Relaxed surfaces of GaN3Ti3 (P4/nmm)

Miller indices refer to the conventional cell with roughly a = 3.0 Å, c = 16.9 Å. A slab's termination, or an adsorbate's site, needn't be the most stable one. Unless it was free, the lattice is the bulk crystal's, which may come from another functional.

A (001) slab (2 Ga, 6 N and 6 Ti atoms), relaxed in r2SCAN:
14
Lattice="2.9685 0 0 0 2.9685 0 0 0 29.8838" pbc="T T F"
Ga 0.742 0.742 7.434
N 0.742 0.742 9.623
Ti 2.226 2.226 9.7
N 2.226 2.226 11.742
Ti 0.742 0.742 11.765
N 0.742 0.742 13.882
Ti 2.226 2.226 13.886
Ti 0.742 0.742 15.998
N 2.226 2.226 16.002
N 0.742 0.742 18.142
Ti 2.226 2.226 18.119
Ti 0.742 0.742 20.183
N 2.226 2.226 20.261
Ga 2.226 2.226 22.45
